Relaxed structures from a DFT study of interstitial H near the interface of SiO2 on the polar faces of 4H-SiC

They can include metastable forms and reference structures, such as a clean host or a free molecule. Learned potentials proposed many of the starting structures, and made any amorphous part.

A periodic cell (C91H9O63Si120, charge -1), relaxed in r2SCAN:
283
Lattice="11.0972 0 0 -0.4268 11.089 0 -0.8096 0.6209 25.9901" pbc="T T T"
C 2.07 2.225 0.539
H 1.338 3.019 0.46
C 4.071 4.631 0.503
C 4.984 1.617 0.631
C 3.169 7.608 0.633
C 7.973 1.037 0.743
C 0.993 5.348 0.677
C 6.148 6.864 0.703
C 8.272 9.043 0.703
C 2.339 10.532 0.743
C 10.859 0.116 0.755
C 9.972 3.028 0.767
C 7.043 3.908 0.807
C 9.148 6.108 0.782
C 0.174 8.299 0.809
C 5.311 9.805 0.778
Si 3.681 2.884 1.204
Si 2.753 5.836 1.166
Si 1.474 0.643 1.348
Si 5.742 5.129 1.304
Si 7.839 7.338 1.346
Si 4.87 8.08 1.332
Si 1.891 8.802 1.338
Si 7.034 10.329 1.272
Si 6.627 2.186 1.353
Si 8.774 4.36 1.444
Si -0.256 6.575 1.445
Si 9.985 9.508 1.376
Si 4.047 11.035 1.351
Si 9.646 1.368 1.492
Si 0.115 4.032 1.666
C 3.628 2.894 3.138
C 2.732 5.838 3.123
C 1.472 0.663 3.234
C 6.59 2.146 3.24
C 5.706 5.122 3.202
C 7.866 7.323 3.235
C 4.87 8.074 3.218
C 1.905 8.803 3.229
C 7.027 10.315 3.194
C 4.033 11.036 3.234
C 9.6 1.399 3.332
C 8.659 4.355 3.316
C -0.231 6.623 3.305
C 9.989 9.537 3.258
C 0.656 3.569 3.357
Si 3.179 1.183 3.838
Si 5.311 3.389 3.832
Si 2.348 4.11 3.82
Si 10.415 4.856 3.799
Si 4.428 6.343 3.818
Si 6.585 8.573 3.833
Si 6.164 0.431 3.856
Si 0.219 1.881 3.923
Si 8.282 2.642 3.901
Si 7.41 5.597 3.872
Si 1.479 7.077 3.851
Si 9.575 7.821 3.892
Si 3.6 9.31 3.856
Si 0.616 10.025 3.863
Si 8.721 10.763 3.894
C 5.307 3.385 5.743
C 2.345 4.13 5.739
C 4.442 6.35 5.73
C 6.58 8.573 5.739
C 6.162 0.422 5.755
C 3.177 1.178 5.753
C 0.193 1.892 5.802
C 8.291 2.633 5.785
C 10.425 4.865 5.755
C 7.425 5.612 5.764
C 1.486 7.076 5.753
C 9.57 7.818 5.779
C 3.599 9.309 5.759
C 0.616 10.034 5.769
C 8.716 10.761 5.781
Si 1.475 0.673 6.4
Si 9.573 1.4 6.39
Si 6.581 2.144 6.377
Si 3.607 2.898 6.383
Si 0.622 3.644 6.357
Si 8.727 4.374 6.364
Si 5.719 5.118 6.361
Si 2.754 5.848 6.381
Si -0.232 6.575 6.361
Si 7.854 7.337 6.369
Si 4.875 8.072 6.367
Si 1.899 8.8 6.383
Si 10.003 9.538 6.395
Si 7.008 10.284 6.392
Si 4.029 11.032 6.384
C 7.855 7.342 8.25
C 1.476 0.676 8.297
C 9.572 1.398 8.268
C 6.574 2.134 8.267
C 3.608 2.891 8.29
C 0.637 3.636 8.255
C 8.723 4.365 8.257
C 5.718 5.118 8.252
C 2.753 5.849 8.288
C -0.219 6.591 8.252
C 4.88 8.071 8.27
C 1.901 8.805 8.283
C 10.007 9.544 8.287
C 7.009 10.288 8.292
C 4.029 11.028 8.289
Si 6.988 3.866 8.841
Si 9.157 6.121 8.83
Si 7.869 0.926 8.918
Si 4.877 1.659 8.94
Si 1.902 2.41 8.921
Si 10.034 3.117 8.851
Si 4.026 4.615 8.92
Si 1.044 5.353 8.908
Si 6.158 6.838 8.892
Si 3.182 7.573 8.918
Si 0.192 8.307 8.902
Si 8.292 9.055 8.907
Si 5.303 9.791 8.922
Si 2.326 10.53 8.917
Si -0.668 11.274 8.911
C 10.047 3.104 10.72
C 6.98 3.856 10.698
C 9.157 6.128 10.686
C 7.874 0.93 10.835
C 1.903 2.417 10.837
C 4.033 4.616 10.834
C 1.046 5.351 10.828
C 6.161 6.837 10.795
C 3.188 7.576 10.831
C 0.19 8.304 10.801
C 8.292 9.054 10.808
C 5.306 9.791 10.833
C 2.323 10.531 10.812
C -0.671 11.282 10.809
C 4.876 1.657 10.876
Si 8.728 4.362 11.111
Si 1.469 0.683 11.417
Si 5.766 5.099 11.398
Si -0.262 6.569 11.405
Si 7.878 7.307 11.397
Si 1.892 8.807 11.427
Si 10.01 9.551 11.406
Si 7.017 10.287 11.448
Si 9.584 1.434 11.458
Si 6.601 2.171 11.458
Si 3.596 2.908 11.505
Si 0.6 3.63 11.462
Si 2.759 5.851 11.461
Si 4.897 8.068 11.47
Si 4.018 11.005 11.485
C 8.736 4.346 12.838
C 1.475 0.684 13.279
C 5.812 5.087 13.283
C -0.288 6.542 13.313
C 7.897 7.279 13.299
C 1.876 8.804 13.307
C 10.014 9.566 13.281
C 7.018 10.286 13.341
C 9.582 1.46 13.445
C 6.617 2.183 13.397
C 0.563 3.634 13.424
C 2.78 5.866 13.373
C 4.917 8.062 13.418
C 4.018 10.987 13.412
C 3.58 2.927 13.475
Si 7.633 5.446 13.812
Si 8.353 2.886 13.895
Si 10.192 4.801 13.865
Si 4.551 6.306 13.935
Si 1.417 7.08 13.91
Si 9.593 7.822 13.862
Si 0.616 10.052 13.9
Si 8.727 10.785 13.943
Si 6.167 0.434 13.974
Si 3.162 1.153 13.973
Si 0.225 1.881 14.004
Si 5.345 3.419 13.974
Si 6.659 8.534 13.977
Si 3.555 9.223 14.042
Si 2.245 4.202 14.054
C 8.716 4.415 15.164
H 1.258 7.154 15.358
O 9.536 7.955 15.496
O 0.67 10.219 15.55
O 6.059 0.433 15.593
O 2.961 1.032 15.608
O 5.51 3.63 15.61
O 4.791 6.171 15.568
O 6.986 8.573 15.614
O 8.732 10.53 15.579
O 0.434 1.668 15.669
O 1.999 4.485 15.676
O 3.332 8.95 15.664
Si 8.485 9.018 16.146
Si 1.535 0.551 16.237
H 8.695 4.456 16.25
Si 5.19 4.921 16.533
H 10.407 1.766 17.075
Si 2.405 5.138 17.111
O 2.449 6.755 17.11
Si 3.091 8.25 17.121
Si 6.227 0.752 17.152
O 7.453 1.79 17.317
O 3.887 4.578 17.427
O 4.89 1.46 17.75
O 6.284 5.29 17.661
O 8.757 8.969 17.714
O 4.556 8.18 17.792
O 1.231 11.508 17.839
O 10.025 1.542 17.937
O 6.086 10.412 17.879
O 2.11 9.112 18.079
O 1.507 4.587 18.338
Si 8.617 2.157 18.38
O 8.73 3.779 18.519
Si 5.585 9.071 18.648
O 8.958 6.487 18.701
Si 8.399 7.993 18.949
Si 1.492 10.33 18.952
O 6.787 8.071 19.059
Si 4.568 2.219 19.151
O 3.006 2.607 19.283
Si 5.897 5.043 19.258
O 5.505 3.486 19.413
Si 8.717 5.081 19.487
Si 1.896 3.709 19.662
H 4.846 5.936 19.735
O 0.081 10.002 19.654
O 8.183 1.442 19.766
O 4.851 9.555 19.989
O 7.242 5.236 20.14
O 0.542 2.997 20.195
O 2.515 10.682 20.179
O 4.985 1.165 20.293
O 9.059 8.589 20.283
O 9.822 4.873 20.639
Si 4.068 10.772 20.687
Si -0.985 9.685 20.829
O 2.45 4.658 20.88
Si 8.695 1.163 21.27
Si -0.499 3.607 21.297
O 9.288 10.992 21.304
O 9.534 2.481 21.712
O 1.05 6.694 21.748
O -0.218 9.014 22.086
O 7.377 0.911 22.186
Si 1.669 5.254 22.183
O 4.534 10.679 22.233
O 0.432 4.214 22.495
Si 0.186 7.614 22.768
Si 5.653 11.536 23.063
O 9.948 6.775 23.18
O 2.554 5.531 23.503
O 5.293 1.637 23.778
O 8.831 4.446 24.087
O 1.123 7.86 24.066
O 4.055 3.684 24.213
O 2.733 1.472 24.302
O 9.738 2.017 24.294
O 5.102 5.969 24.315
O 3.921 8.132 24.268
O 6.659 8.262 24.279
O 2.357 10.044 24.301
O 8.72 10.367 24.331
O 6.174 10.671 24.305
O 0.017 11.268 24.323
Si 9.569 5.87 24.467
Si 3.689 5.172 24.616
Si 4.128 2.186 24.736
Si 5.321 7.498 24.83
Si 2.428 8.508 24.778
Si 7.319 9.676 24.845
Si 1.525 11.274 24.89
Si 9.641 11.627 24.885
Si 8.786 3.111 25.048
O 7.426 2.139 25.326
O -0.111 5.658 25.271
O 8.516 6.766 25.322
H 1.432 2.622 25.475
H 6.281 4.522 25.703
H -0.661 8.866 25.704
H 4.466 10.432 25.675

A periodic cell (C91H9O63Si120, charge -1), relaxed in r2SCAN:
283
Lattice="11.0972 0 0 -0.4268 11.089 0 -0.8096 0.6209 25.9901" pbc="T T T"
C 4.073 4.619 0.595
C 7.984 1.052 0.75
C 4.95 1.638 0.678
C 1 5.31 0.744
C 6.189 6.869 0.702
C 3.201 7.625 0.663
C 8.301 9.049 0.706
C 10.879 0.127 0.771
C 1.916 2.389 0.78
C 10.037 3.063 0.798
C 7.053 3.9 0.782
C 9.211 6.077 0.827
C 0.212 8.298 0.809
C 5.326 9.823 0.8
C 2.344 10.565 0.771
Si 2.79 5.856 1.209
Si 6.611 2.187 1.35
Si 3.657 2.909 1.267
Si 5.747 5.134 1.292
Si 7.873 7.333 1.347
Si 4.9 8.086 1.332
Si 1.936 8.819 1.34
Si 7.052 10.331 1.276
Si 1.491 0.667 1.382
Si 0.633 3.587 1.388
Si 8.755 4.328 1.391
Si -0.197 6.595 1.439
Si 10.01 9.511 1.373
Si 4.056 11.048 1.369
Si 9.657 1.374 1.5
C 6.613 2.158 3.246
C 3.635 2.894 3.2
C 5.75 5.119 3.211
C 2.763 5.848 3.166
C 7.896 7.327 3.24
C 4.9 8.074 3.231
C 1.922 8.809 3.244
C 7.052 10.318 3.203
C 1.488 0.672 3.271
C 9.62 1.394 3.34
C 0.638 3.614 3.275
C 8.752 4.362 3.271
C -0.202 6.578 3.299
C 10.02 9.528 3.264
C 4.052 11.038 3.257
Si 2.358 4.128 3.838
Si 4.467 6.344 3.833
Si 6.608 8.575 3.839
Si 6.186 0.434 3.865
Si 3.202 1.179 3.87
Si 0.229 1.899 3.924
Si 8.315 2.639 3.893
Si 5.326 3.394 3.85
Si 10.462 4.85 3.894
Si 7.454 5.602 3.857
Si 1.514 7.079 3.863
Si 9.599 7.81 3.888
Si 3.625 9.307 3.869
Si 0.639 10.03 3.882
Si 8.743 10.755 3.899
C 4.467 6.346 5.744
C 6.604 8.569 5.747
C 6.183 0.421 5.765
C 3.196 1.172 5.777
C 0.213 1.9 5.804
C 8.31 2.636 5.78
C 5.327 3.384 5.759
C 2.354 4.127 5.754
C 10.455 4.854 5.779
C 7.456 5.601 5.757
C 1.504 7.078 5.764
C 9.597 7.812 5.778
C 3.62 9.305 5.772
C 0.633 10.033 5.784
C 8.737 10.759 5.787
Si 1.492 0.671 6.41
Si 9.591 1.399 6.39
Si 6.598 2.141 6.384
Si 3.625 2.894 6.394
Si 0.65 3.632 6.388
Si 8.739 4.366 6.378
Si 5.743 5.115 6.368
Si 2.774 5.848 6.39
Si -0.206 6.583 6.378
Si 7.877 7.332 6.368
Si 4.897 8.07 6.377
Si 1.919 8.802 6.395
Si 10.022 9.535 6.403
Si 7.027 10.281 6.4
Si 4.049 11.027 6.397
C 7.87 7.336 8.25
C 1.485 0.673 8.304
C 9.583 1.395 8.268
C 6.589 2.13 8.272
C 3.621 2.888 8.298
C 0.649 3.631 8.271
C 8.737 4.361 8.261
C 5.735 5.115 8.257
C 2.766 5.846 8.293
C -0.208 6.586 8.259
C 4.895 8.068 8.277
C 1.913 8.802 8.291
C 10.018 9.539 8.293
C 7.022 10.283 8.298
C 4.042 11.024 8.299
Si 6.998 3.861 8.849
Si 9.168 6.117 8.838
Si 7.88 0.921 8.924
Si 4.89 1.654 8.947
Si 1.916 2.404 8.931
Si 10.043 3.11 8.859
Si 4.041 4.612 8.925
Si 1.058 5.351 8.918
Si 6.17 6.835 8.899
Si 3.195 7.571 8.923
Si 0.203 8.305 8.91
Si 8.303 9.049 8.912
Si 5.315 9.787 8.93
Si 2.337 10.527 8.924
Si -0.659 11.269 8.917
C 10.049 3.097 10.723
C 6.984 3.85 10.704
C 9.162 6.121 10.69
C 7.878 0.925 10.839
C 1.908 2.411 10.839
C 4.04 4.612 10.835
C 1.051 5.346 10.829
C 6.167 6.832 10.8
C 3.194 7.573 10.831
C 0.194 8.298 10.804
C 8.296 9.047 10.811
C 5.31 9.786 10.838
C 2.327 10.527 10.814
C -0.668 11.276 10.812
C 4.882 1.651 10.88
Si 8.731 4.356 11.118
Si 1.472 0.677 11.419
Si 5.771 5.095 11.405
Si -0.258 6.564 11.41
Si 7.882 7.301 11.403
Si 1.897 8.803 11.43
Si 10.013 9.545 11.411
Si 9.586 1.427 11.465
Si 6.605 2.165 11.466
Si 3.602 2.902 11.506
Si 0.601 3.623 11.46
Si 2.764 5.848 11.458
Si 4.9 8.063 11.475
Si 7.02 10.281 11.453
Si 4.02 10.999 11.489
C 8.732 4.339 12.843
C 1.471 0.678 13.277
C 5.81 5.082 13.29
C -0.291 6.535 13.315
C 7.896 7.272 13.302
C 1.873 8.798 13.306
C 10.011 9.559 13.282
C 7.015 10.279 13.342
C 9.579 1.452 13.447
C 6.613 2.176 13.407
C 0.557 3.624 13.408
C 2.778 5.862 13.358
C 4.911 8.056 13.421
C 4.01 10.979 13.411
C 3.578 2.919 13.468
Si 7.632 5.439 13.819
Si 8.351 2.879 13.902
Si 10.192 4.792 13.866
Si 4.543 6.3 13.935
Si 1.417 7.073 13.905
Si 9.59 7.817 13.87
Si 0.611 10.046 13.899
Si 8.722 10.777 13.948
Si 6.159 0.422 13.977
Si 3.156 1.147 13.974
Si 0.221 1.876 14.001
Si 5.339 3.413 13.98
Si 2.24 4.196 14.025
Si 6.653 8.526 13.977
Si 3.548 9.215 14.052
C 8.718 4.407 15.169
H 1.259 7.149 15.351
O 9.525 7.95 15.502
O 0.659 10.215 15.545
O 6.025 0.395 15.59
O 2.945 1.026 15.606
O 5.481 3.627 15.614
O 1.969 4.492 15.628
O 4.754 6.165 15.569
O 6.97 8.563 15.611
O 8.72 10.518 15.581
O 0.422 1.667 15.663
O 3.312 8.933 15.671
Si 1.517 0.548 16.236
Si 8.465 9.008 16.15
H 8.7 4.448 16.254
Si 5.134 4.913 16.539
H 10.358 1.762 17.072
Si 2.34 5.127 17.075
O 2.394 6.743 17.112
Si 3.038 8.239 17.132
Si 6.17 0.73 17.15
O 7.398 1.764 17.292
O 3.817 4.565 17.409
O 4.833 1.453 17.722
O 6.21 5.287 17.677
O 8.704 8.956 17.72
O 4.487 8.174 17.831
O 1.195 11.5 17.834
O 9.962 1.518 17.92
O 6.015 10.399 17.893
O 2.04 9.102 18.07
O 1.379 4.515 18.215
Si 8.553 2.134 18.363
O 8.644 3.758 18.484
O 8.861 6.463 18.671
Si 5.519 9.069 18.683
Si 8.333 7.973 18.948
Si 1.429 10.319 18.953
Si 4.469 2.205 19.117
O 6.724 8.069 19.075
O 2.895 2.555 19.192
Si 5.803 5.034 19.271
O 5.381 3.486 19.404
Si 1.765 3.647 19.547
Si 8.624 5.056 19.457
O 0 10.014 19.625
O 8.109 1.423 19.746
H 4.768 5.944 19.747
O 4.804 9.563 20.031
O 0.417 2.941 20.104
O 7.161 5.2 20.136
O 2.446 10.651 20.189
O 4.888 1.165 20.267
O 9.014 8.55 20.275
O 9.735 4.842 20.595
O 2.321 4.639 20.705
Si 3.996 10.779 20.709
Si 10.047 9.67 20.811
Si -0.588 3.566 21.234
Si 8.607 1.14 21.257
O 9.189 10.958 21.286
O 9.454 2.452 21.701
O 1.006 6.674 21.679
O -0.254 9.011 22.046
Si 1.597 5.202 22.053
O 7.29 0.928 22.18
O 4.452 10.741 22.259
O 0.355 4.179 22.401
Si 0.208 7.624 22.729
Si 5.584 11.568 23.101
O 9.98 6.783 23.198
O 2.559 5.283 23.296
O 5.249 1.673 23.846
O 1.165 7.924 23.974
O 8.856 4.474 24.115
O 9.803 2.065 24.322
O 5.06 6.082 24.275
O 6.786 8.27 24.292
O 4.154 8.501 24.288
O 8.732 10.429 24.334
O 6.173 10.69 24.31
O 0.038 11.274 24.343
O 2.686 1.55 24.377
O 4.106 3.819 24.389
O 2.35 10.019 24.381
Si 9.628 5.885 24.484
Si 3.574 5.359 24.605
Si 2.552 8.405 24.746
Si 4.082 2.292 24.776
H 2.864 6.775 24.812
Si 5.381 7.578 24.802
Si 7.345 9.716 24.837
Si 1.552 11.277 24.906
Si 9.676 11.659 24.893
Si 8.825 3.138 25.059
O 7.485 2.142 25.341
O -0.051 5.672 25.296
O 8.596 6.77 25.373
H 1.043 3.02 25.673
H 6.247 4.517 25.675
H -0.607 8.868 25.703
H 4.466 10.437 25.698

A periodic cell (C91H9O63Si120, charge -1), relaxed in r2SCAN:
283
Lattice="11.0972 0 0 -0.4268 11.089 0 -0.8096 0.6209 25.9901" pbc="T T T"
C 4.052 4.622 0.516
C 3.162 7.619 0.634
C 10.832 0.115 0.681
C 7.963 1.048 0.728
C 4.925 1.633 0.665
C 0.965 5.297 0.732
C 6.142 6.851 0.709
C 8.259 9.009 0.698
C 2.304 10.553 0.748
C 1.903 2.385 0.804
C 10.006 3.062 0.818
C 7.025 3.884 0.786
C 9.172 6.051 0.816
C 0.176 8.282 0.807
C 5.301 9.812 0.772
Si 2.742 5.844 1.171
Si 1.436 0.659 1.346
Si 6.605 2.167 1.349
Si 3.626 2.892 1.259
Si 5.734 5.116 1.296
Si 7.847 7.307 1.35
Si 4.871 8.083 1.329
Si 1.884 8.814 1.34
Si 9.971 9.507 1.346
Si 7.039 10.331 1.252
Si 0.589 3.572 1.394
Si 8.741 4.291 1.384
Si -0.237 6.576 1.431
Si 4.024 11.037 1.352
Si 9.623 1.385 1.464
C 2.746 5.842 3.133
C 1.456 0.664 3.247
C 6.589 2.151 3.246
C 3.622 2.899 3.185
C 5.723 5.109 3.203
C 7.868 7.316 3.237
C 4.872 8.072 3.218
C 1.898 8.804 3.233
C 9.993 9.526 3.244
C 7.027 10.31 3.188
C 4.027 11.032 3.239
C 9.603 1.384 3.325
C 0.621 3.614 3.283
C 8.727 4.358 3.274
C -0.23 6.57 3.291
Si 3.174 1.176 3.847
Si 2.337 4.125 3.828
Si 4.444 6.34 3.821
Si 1.489 7.071 3.847
Si 6.588 8.574 3.83
Si 6.167 0.428 3.854
Si 0.203 1.896 3.913
Si 8.3 2.629 3.883
Si 5.311 3.384 3.85
Si 10.437 4.841 3.892
Si 7.435 5.59 3.855
Si 9.576 7.808 3.877
Si 3.6 9.306 3.86
Si 0.609 10.028 3.868
Si 8.721 10.756 3.885
C 2.341 4.129 5.746
C 4.449 6.346 5.734
C 6.585 8.568 5.738
C 6.164 0.418 5.756
C 3.178 1.173 5.76
C 0.198 1.899 5.798
C 8.295 2.632 5.775
C 5.311 3.384 5.756
C 10.438 4.853 5.778
C 7.436 5.599 5.755
C 1.488 7.075 5.751
C 9.58 7.812 5.769
C 3.602 9.306 5.762
C 0.615 10.032 5.773
C 8.719 10.756 5.778
Si 1.476 0.671 6.401
Si 9.576 1.397 6.383
Si 6.584 2.139 6.378
Si 3.609 2.895 6.387
Si 0.636 3.631 6.381
Si 8.723 4.363 6.373
Si 5.726 5.115 6.365
Si 2.759 5.848 6.384
Si -0.222 6.582 6.37
Si 7.86 7.331 6.362
Si 4.88 8.07 6.37
Si 1.901 8.801 6.386
Si 10.005 9.535 6.395
Si 7.011 10.281 6.392
Si 4.032 11.029 6.387
C 7.859 7.34 8.245
C 1.476 0.676 8.298
C 9.574 1.397 8.264
C 6.578 2.133 8.268
C 3.61 2.891 8.293
C 0.64 3.635 8.267
C 8.727 4.364 8.258
C 5.723 5.119 8.254
C 2.756 5.849 8.288
C -0.217 6.589 8.254
C 4.883 8.071 8.272
C 1.903 8.804 8.285
C 10.008 9.542 8.287
C 7.011 10.286 8.292
C 4.031 11.027 8.292
Si 6.989 3.865 8.844
Si 9.158 6.121 8.833
Si 7.871 0.925 8.919
Si 4.88 1.658 8.943
Si 1.906 2.408 8.929
Si 10.035 3.113 8.856
Si 4.03 4.615 8.923
Si 1.048 5.354 8.915
Si 6.161 6.839 8.894
Si 3.185 7.574 8.921
Si 0.194 8.309 8.906
Si 8.293 9.054 8.908
Si 5.305 9.792 8.925
Si 2.328 10.53 8.92
Si -0.667 11.273 8.912
C 10.047 3.105 10.722
C 6.981 3.858 10.699
C 9.158 6.13 10.686
C 7.875 0.932 10.835
C 1.904 2.418 10.84
C 4.034 4.619 10.835
C 1.048 5.353 10.831
C 6.162 6.84 10.797
C 3.189 7.578 10.832
C 0.19 8.306 10.802
C 8.292 9.055 10.808
C 5.306 9.794 10.835
C 2.324 10.534 10.813
C -0.671 11.284 10.809
C 4.877 1.66 10.878
Si 8.729 4.364 11.115
Si 1.469 0.684 11.42
Si 5.767 5.103 11.401
Si -0.262 6.572 11.409
Si 7.878 7.31 11.401
Si 1.893 8.81 11.431
Si 10.01 9.553 11.408
Si 9.584 1.436 11.461
Si 6.603 2.174 11.461
Si 3.597 2.91 11.51
Si 0.6 3.632 11.466
Si 2.761 5.854 11.466
Si 4.897 8.071 11.474
Si 7.017 10.29 11.451
Si 4.019 11.008 11.489
C 8.736 4.351 12.841
C 1.474 0.688 13.28
C 5.812 5.092 13.284
C -0.29 6.546 13.316
C 7.896 7.283 13.301
C 1.874 8.809 13.309
C 10.013 9.57 13.281
C 7.017 10.292 13.342
C 9.582 1.465 13.444
C 6.617 2.189 13.397
C 0.563 3.638 13.424
C 2.78 5.872 13.375
C 4.915 8.068 13.422
C 4.017 10.992 13.415
C 3.58 2.931 13.477
Si 7.633 5.45 13.815
Si 8.353 2.891 13.898
Si 10.192 4.805 13.868
Si 4.552 6.312 13.939
Si 1.417 7.085 13.913
Si 9.591 7.828 13.867
Si 0.613 10.058 13.904
Si 8.726 10.791 13.943
Si 6.166 0.441 13.981
Si 3.16 1.158 13.979
Si 0.225 1.886 14.006
Si 5.345 3.424 13.978
Si 6.658 8.54 13.98
Si 3.552 9.23 14.049
Si 2.245 4.208 14.057
C 8.716 4.418 15.166
H 1.254 7.16 15.359
O 9.531 7.966 15.5
O 6.056 0.455 15.597
O 2.956 1.036 15.612
O 5.509 3.638 15.611
O 4.796 6.18 15.569
O 6.983 8.583 15.614
O 0.664 10.228 15.552
O 8.729 10.54 15.576
O 0.435 1.678 15.667
O 1.994 4.497 15.675
O 3.32 8.967 15.67
Si 8.48 9.031 16.149
Si 1.529 0.559 16.244
H 8.695 4.457 16.253
Si 5.189 4.929 16.538
H 10.401 1.808 17.08
Si 2.401 5.155 17.109
O 2.445 6.771 17.101
Si 3.07 8.272 17.132
Si 6.225 0.774 17.16
O 7.454 1.808 17.32
O 3.881 4.59 17.423
O 6.281 5.296 17.665
O 8.747 8.997 17.716
O 1.65 0.43 17.845
O 4.888 1.482 17.758
O 4.53 8.21 17.807
O 10.024 1.563 17.936
O 6.074 10.429 17.877
O 2.071 9.12 18.085
O 1.5 4.614 18.334
Si 8.614 2.166 18.398
O 8.724 3.793 18.531
O 8.939 6.52 18.684
Si 5.57 9.097 18.657
Si 8.383 8.024 18.951
Si 1.466 10.343 18.969
O 6.769 8.089 19.051
Si 4.556 2.237 19.16
O 2.996 2.635 19.275
Si 5.896 5.056 19.267
O 5.499 3.501 19.425
Si 8.715 5.113 19.477
Si 1.887 3.736 19.66
H 4.843 5.951 19.735
O 0.05 10.048 19.676
O 8.182 1.426 19.764
O 4.85 9.582 20.002
O 7.243 5.258 20.14
O 0.531 3.026 20.182
O 2.499 10.679 20.191
O 4.946 1.183 20.307
O 9.026 8.633 20.285
O 9.848 4.947 20.605
Si 4.051 10.786 20.706
O 2.442 4.686 20.879
Si 10.077 9.725 20.852
Si 8.658 1.204 21.303
Si -0.516 3.655 21.267
O 9.257 11.026 21.355
O 9.481 2.564 21.641
O 1.053 6.723 21.769
O 7.276 0.96 22.123
O -0.248 9.024 22.088
Si 1.651 5.271 22.183
O 4.506 10.688 22.255
O 0.412 4.238 22.475
Si 0.165 7.633 22.782
Si 5.648 11.525 23.086
O 9.951 6.774 23.213
O 2.524 5.508 23.522
O 5.244 1.522 23.918
O 9.27 1.573 23.965
O 8.834 4.418 24.063
O 1.118 7.916 24.067
O 4.089 3.674 24.215
O 5.058 5.96 24.323
O 3.913 8.159 24.274
O 6.643 8.183 24.276
O 2.372 10.104 24.334
O 6.284 10.629 24.252
O -0.006 11.256 24.288
O 2.628 1.567 24.37
O 8.827 10.045 24.354
Si 9.569 5.818 24.472
Si 3.663 5.146 24.623
Si 4.075 2.188 24.778
Si 5.29 7.479 24.834
Si 2.423 8.553 24.776
Si 7.344 9.569 24.829
Si 9.56 11.481 24.764
Si 9.11 3.004 24.945
H -0.496 3.063 24.878
Si 1.478 11.313 24.893
O -0.1 5.685 25.293
O 7.497 2.171 25.389
O 8.528 6.723 25.355
H 1.013 3.037 25.701
H 6.282 4.465 25.684
H -0.648 8.843 25.704
H 4.459 10.443 25.668
